Relaxed structures from a DFT study of a 4-layer stack of MoS2 in AbA BcB CbC BaB stacking; sites lettered from the bottom, anions in capitals

They can include metastable forms, forms that only their symmetry keeps from distorting, and reference structures, such as a clean host or a free molecule. Many lattices were held, and may come from another functional.

A free-standing sheet (4 Mo and 8 S atoms), relaxed in r2SCAN+rVV10:
12
Lattice="2.7463 -1.5856 0 2.7463 1.5856 0 0 0 37" pbc="T T F"
S 0 0 7.611
Mo 1.831 0 9.169
S 0 0 10.728
S 1.831 0 13.827
Mo 3.662 0 15.385
S 1.831 0 16.944
S 3.662 0 20.056
Mo 1.831 0 21.615
S 3.662 0 23.174
S 1.831 0 26.272
Mo 0 0 27.831
S 1.831 0 29.389

A free-standing sheet (4 Mo and 8 S atoms), relaxed in rev-vdW-DF2:
12
Lattice="2.7394 -1.5816 0 2.7394 1.5816 0 0 0 37" pbc="T T F"
S 0 0 7.675
Mo 1.826 0 9.245
S 0 0 10.818
S 1.826 0 13.836
Mo 3.653 0 15.407
S 1.826 0 16.98
S 3.653 0 20.02
Mo 1.826 0 21.592
S 3.653 0 23.164
S 1.826 0 26.183
Mo 0 0 27.755
S 1.826 0 29.326

A free-standing sheet (4 Mo and 8 S atoms), relaxed in optB86b-vdW:
12
Lattice="2.7376 -1.5805 0 2.7376 1.5805 0 0 0 37" pbc="T T F"
S 0 0 7.646
Mo 1.825 0 9.217
S 0 0 10.79
S 1.825 0 13.826
Mo 3.65 0 15.398
S 1.825 0 16.971
S 3.65 0 20.029
Mo 1.825 0 21.601
S 3.65 0 23.174
S 1.825 0 26.211
Mo 0 0 27.783
S 1.825 0 29.354

A free-standing sheet (4 Mo and 8 S atoms), relaxed in LDA:
12
Lattice="2.7023 -1.5602 0 2.7023 1.5602 0 0 0 37" pbc="T T F"
S 0 0 7.909
Mo 1.802 0 9.466
S 0 0 11.025
S 1.802 0 13.917
Mo 3.603 0 15.475
S 1.802 0 17.035
S 3.603 0 19.965
Mo 1.802 0 21.523
S 3.603 0 23.082
S 1.802 0 25.977
Mo 0 0 27.535
S 1.802 0 29.092
